Relaxed structures: P-3m1 ZrSe2(0001) on Pm-3m RbAu(110)

11 cells of ZrSe2(0001) on 6 of RbAu(110), with [5-4-10] along [1-12]; the film is strained by +3.9% and −2.6% in the plane and +0.1% along its normal. The learned potential PET-MAD placed the film on the substrate, for up to three pairs of terminations. DFT then relaxed up to 6 Å on each side of the interface, with the rest of the substrate held and the rest of the film rigid, and the same atoms of each slab alone.

The interface (48 Au, 48 Rb, 88 Se and 44 Zr atoms), relaxed in r2SCAN+rVV10:
228
Lattice="8.093 5.7226 0 -8.093 11.4453 0 0 0 57.6" pbc="T T F"
Rb -0.003 2.87 6.533
Rb 4.043 2.87 6.533
Rb -4.05 8.593 6.533
Rb -0.003 8.593 6.533
Rb 4.043 8.593 6.533
Rb -0.003 14.315 6.533
Au -2.031 5.735 6.715
Au 2.016 5.735 6.715
Au 6.062 5.735 6.715
Au -6.077 11.458 6.715
Au -2.031 11.458 6.715
Au 2.016 11.458 6.715
Au -2.025 2.867 9.386
Au 2.021 2.867 9.386
Au -6.072 8.589 9.386
Au -2.025 8.589 9.386
Au 2.021 8.589 9.386
Au -2.025 14.312 9.386
Rb -0.003 0.004 9.465
Rb -4.05 5.726 9.465
Rb -0.003 5.726 9.465
Rb 4.043 5.726 9.465
Rb -4.049 11.449 9.465
Rb -0.003 11.449 9.465
Rb 0 2.861 12.27
Rb 4.047 2.861 12.27
Au -2.023 5.723 12.27
Au 2.023 5.723 12.27
Au 6.07 5.723 12.27
Rb -4.046 8.584 12.27
Rb 0 8.584 12.27
Rb 4.046 8.584 12.27
Au -6.07 11.445 12.27
Au -2.023 11.445 12.27
Au 2.023 11.445 12.27
Rb 0 14.307 12.27
Rb 0 0 15.131
Au -2.023 2.861 15.131
Au 2.023 2.861 15.131
Rb -4.047 5.723 15.131
Rb 0 5.723 15.131
Rb 4.047 5.723 15.131
Au -6.07 8.584 15.131
Au -2.023 8.584 15.131
Au 2.023 8.584 15.131
Rb -4.046 11.445 15.131
Rb 0 11.445 15.131
Au -2.023 14.307 15.131
Rb 0 2.861 17.992
Rb 4.047 2.861 17.992
Au -2.023 5.723 17.992
Au 2.023 5.723 17.992
Au 6.07 5.723 17.992
Rb -4.046 8.584 17.992
Rb 0 8.584 17.992
Rb 4.046 8.584 17.992
Au -6.07 11.445 17.992
Au -2.023 11.445 17.992
Au 2.023 11.445 17.992
Rb 0 14.307 17.992
Rb 0 0 20.854
Au -2.023 2.861 20.854
Au 2.023 2.861 20.854
Rb -4.047 5.723 20.854
Rb 0 5.723 20.854
Rb 4.047 5.723 20.854
Au -6.07 8.584 20.854
Au -2.023 8.584 20.854
Au 2.023 8.584 20.854
Rb -4.046 11.445 20.854
Rb 0 11.445 20.854
Au -2.023 14.307 20.854
Rb -0.062 2.845 23.697
Rb 4.018 2.857 23.677
Au 1.96 5.738 23.659
Au 6.094 5.685 23.716
Au -2.082 5.765 23.66
Rb 0.025 8.64 23.704
Rb 4.053 8.563 23.699
Rb -3.994 8.668 23.669
Au 2.122 11.466 23.713
Rb 0.077 14.326 23.668
Au -6.06 11.48 23.771
Au -1.972 11.502 23.775
Rb 3.951 5.555 26.431
Au -5.864 8.683 26.428
Au -1.93 14.324 26.363
Au 1.853 2.836 26.469
Rb -0.13 5.753 26.453
Au 5.955 8.509 26.543
Au -1.994 8.7 26.524
Rb -3.992 5.781 26.621
Au 2.077 8.568 26.606
Rb 0.185 11.547 26.577
Rb 0.026 17.083 26.634
Rb -3.938 11.63 26.661
Se -2.18 7.822 29.434
Se 1.524 8.831 29.443
Se 3.688 2.622 29.514
Se -2.876 4.121 29.494
Se 0.814 5.168 29.549
Se -5.176 10.384 29.516
Se -1.497 11.445 29.491
Se 2.215 12.505 29.467
Se -0.737 15.089 29.518
Se 0.024 1.598 29.556
Se 4.474 6.26 29.58
Zr -3.655 6.224 31.019
Zr 0.006 7.296 31.025
Zr 0.745 10.873 31.028
Zr -0.732 3.65 31.144
Zr 2.97 4.677 31.146
Zr 6.655 5.714 31.128
Zr 3.672 8.34 31.097
Zr -2.958 9.834 31.068
Zr -5.874 12.478 31.091
Zr -2.224 13.513 31.088
Zr 1.443 14.535 31.099
Se -1.522 5.74 32.615
Se 2.146 6.764 32.63
Se -4.47 8.277 32.602
Se -0.79 9.348 32.591
Se 2.892 10.421 32.599
Se -3.715 11.923 32.624
Se -0.053 12.944 32.608
Se 1.443 3.1 32.662
Se 5.133 4.134 32.662
Se 5.835 7.797 32.657
Se -7.375 10.898 32.652
Se -0.095 1.515 35.672
Se 3.584 2.556 35.672
Se 0.641 5.157 35.672
Se 4.319 6.197 35.672
Se -2.302 7.758 35.672
Se 1.377 8.799 35.672
Se 5.055 9.839 35.672
Se -5.245 10.359 35.672
Se -1.566 11.4 35.672
Se 2.112 12.44 35.672
Se -0.831 15.041 35.672
Zr -0.853 3.59 37.23
Zr 2.825 4.631 37.23
Zr 6.504 5.671 37.23
Zr -3.796 6.192 37.23
Zr -0.118 7.232 37.23
Zr 3.561 8.273 37.23
Zr -3.06 9.833 37.23
Zr 0.618 10.874 37.23
Zr -6.003 12.434 37.23
Zr -2.325 13.475 37.23
Zr 1.354 14.515 37.23
Se 1.33 3.062 38.788
Se 5.009 4.103 38.788
Se -1.613 5.663 38.788
Se 2.066 6.704 38.788
Se 5.744 7.744 38.788
Se -4.556 8.264 38.788
Se -0.877 9.305 38.788
Se 2.802 10.345 38.788
Se -7.499 10.866 38.788
Se -3.82 11.906 38.788
Se -0.141 12.947 38.788
Se -0.095 1.515 41.873
Se 3.584 2.556 41.873
Se 0.641 5.157 41.873
Se 4.319 6.197 41.873
Se -2.302 7.758 41.873
Se 1.377 8.799 41.873
Se 5.055 9.839 41.873
Se -5.245 10.359 41.873
Se -1.566 11.4 41.873
Se 2.112 12.44 41.873
Se -0.831 15.041 41.873
Zr -0.853 3.59 43.431
Zr 2.825 4.631 43.431
Zr 6.504 5.671 43.431
Zr -3.796 6.192 43.431
Zr -0.118 7.232 43.431
Zr 3.561 8.273 43.431
Zr -3.06 9.833 43.431
Zr 0.618 10.874 43.431
Zr -6.003 12.434 43.431
Zr -2.325 13.475 43.431
Zr 1.354 14.515 43.431
Se 1.33 3.062 44.988
Se 5.009 4.103 44.988
Se -1.613 5.663 44.988
Se 2.066 6.704 44.988
Se 5.744 7.744 44.988
Se -4.556 8.264 44.988
Se -0.877 9.305 44.988
Se 2.802 10.345 44.988
Se -7.499 10.866 44.988
Se -3.82 11.906 44.988
Se -0.141 12.947 44.988
Se -0.17 1.494 47.997
Se 3.509 2.534 47.997
Se 0.566 5.136 47.997
Se 4.244 6.176 47.997
Se -2.377 7.737 47.997
Se 1.301 8.777 47.997
Se 4.98 9.818 47.997
Se -5.32 10.338 47.997
Se -1.641 11.378 47.997
Se 2.037 12.419 47.997
Se -0.906 15.02 47.997
Zr -0.94 3.556 49.545
Zr 2.739 4.597 49.545
Zr 6.418 5.637 49.545
Zr -3.882 6.157 49.545
Zr -0.204 7.198 49.545
Zr 3.475 8.238 49.545
Zr -3.147 9.799 49.545
Zr 0.532 10.839 49.545
Zr -6.09 12.4 49.545
Zr -2.411 13.441 49.545
Zr 1.268 14.481 49.545
Se 1.24 3.031 51.097
Se 4.919 4.071 51.097
Se -1.703 5.632 51.097
Se 1.976 6.672 51.097
Se 5.654 7.713 51.097
Se -4.646 8.233 51.097
Se -0.967 9.273 51.097
Se 2.711 10.314 51.097
Se -7.589 10.834 51.097
Se -3.91 11.875 51.097
Se -0.231 12.915 51.097

The strained slab of P-3m1 ZrSe2(0001) alone (88 Se and 44 Zr atoms), relaxed in r2SCAN+rVV10:
132
Lattice="8.093 5.7226 0 -8.093 11.4453 0 0 0 34.56" pbc="T T F"
Se 0.029 1.57 6.513
Se -2.917 4.172 6.513
Se 0.766 5.21 6.511
Se 4.444 6.25 6.513
Se -2.182 7.816 6.51
Se 1.502 8.853 6.513
Se -5.12 10.412 6.513
Se -1.445 11.453 6.513
Se 2.235 12.493 6.511
Se -4.385 14.055 6.513
Se -0.709 15.095 6.514
Zr -0.737 3.63 8.061
Zr 2.943 4.666 8.066
Zr 6.622 5.707 8.067
Zr -3.68 6.228 8.065
Zr 0 7.271 8.06
Zr 3.68 8.305 8.067
Zr -2.943 9.872 8.065
Zr 0.735 10.911 8.065
Zr -5.887 12.472 8.065
Zr -2.206 13.512 8.067
Zr 1.475 14.551 8.065
Se 1.44 3.107 9.613
Se 5.12 4.148 9.614
Se -1.503 5.711 9.609
Se 2.176 6.748 9.614
Se 5.856 7.791 9.613
Se -4.446 8.31 9.614
Se -0.767 9.35 9.611
Se 2.912 10.391 9.612
Se -7.387 10.911 9.612
Se -3.71 11.951 9.614
Se -0.031 12.992 9.614
Se -0.066 1.524 12.624
Se 3.613 2.564 12.624
Se 0.67 5.165 12.624
Se 4.348 6.206 12.624
Se -2.273 7.766 12.624
Se 1.405 8.807 12.624
Se 5.084 9.847 12.624
Se -5.216 10.367 12.624
Se -1.537 11.408 12.624
Se 2.141 12.448 12.624
Se -0.802 15.05 12.624
Zr -0.824 3.599 14.183
Zr 2.854 4.639 14.183
Zr 6.533 5.679 14.183
Zr -3.767 6.2 14.183
Zr -0.089 7.24 14.183
Zr 3.59 8.281 14.183
Zr -3.032 9.841 14.183
Zr 0.647 10.882 14.183
Zr -5.974 12.443 14.183
Zr -2.296 13.483 14.183
Zr 1.383 14.524 14.183
Se 1.359 3.07 15.74
Se 5.038 4.111 15.74
Se -1.584 5.671 15.74
Se 2.095 6.712 15.74
Se 5.773 7.753 15.74
Se -4.527 8.273 15.74
Se -0.848 9.313 15.74
Se 2.83 10.354 15.74
Se -7.47 10.874 15.74
Se -3.791 11.914 15.74
Se -0.112 12.955 15.74
Se -0.066 1.524 18.825
Se 3.613 2.564 18.825
Se 0.67 5.165 18.825
Se 4.348 6.206 18.825
Se -2.273 7.766 18.825
Se 1.405 8.807 18.825
Se 5.084 9.847 18.825
Se -5.216 10.367 18.825
Se -1.537 11.408 18.825
Se 2.141 12.448 18.825
Se -0.802 15.05 18.825
Zr -0.824 3.599 20.384
Zr 2.854 4.639 20.384
Zr 6.533 5.679 20.384
Zr -3.767 6.2 20.384
Zr -0.089 7.24 20.384
Zr 3.59 8.281 20.384
Zr -3.032 9.841 20.384
Zr 0.647 10.882 20.384
Zr -5.974 12.443 20.384
Zr -2.296 13.483 20.384
Zr 1.383 14.524 20.384
Se 1.359 3.07 21.941
Se 5.038 4.111 21.941
Se -1.584 5.671 21.941
Se 2.095 6.712 21.941
Se 5.773 7.753 21.941
Se -4.527 8.273 21.941
Se -0.848 9.313 21.941
Se 2.83 10.354 21.941
Se -7.47 10.874 21.941
Se -3.791 11.914 21.941
Se -0.112 12.955 21.941
Se -0.141 1.502 24.95
Se 3.537 2.542 24.95
Se 0.595 5.144 24.95
Se 4.273 6.184 24.95
Se -2.348 7.745 24.95
Se 1.33 8.785 24.95
Se 5.009 9.826 24.95
Se -5.291 10.346 24.95
Se -1.613 11.387 24.95
Se 2.066 12.427 24.95
Se -0.877 15.028 24.95
Zr -0.911 3.564 26.497
Zr 2.768 4.605 26.497
Zr 6.447 5.645 26.497
Zr -3.854 6.166 26.497
Zr -0.175 7.206 26.497
Zr 3.504 8.246 26.497
Zr -3.118 9.807 26.497
Zr 0.561 10.848 26.497
Zr -6.061 12.409 26.497
Zr -2.382 13.449 26.497
Zr 1.296 14.489 26.497
Se 1.269 3.039 28.05
Se 4.948 4.079 28.05
Se -1.674 5.64 28.05
Se 2.005 6.681 28.05
Se 5.683 7.721 28.05
Se -4.617 8.241 28.05
Se -0.938 9.282 28.05
Se 2.74 10.322 28.05
Se -7.56 10.842 28.05
Se -3.881 11.883 28.05
Se -0.202 12.923 28.05
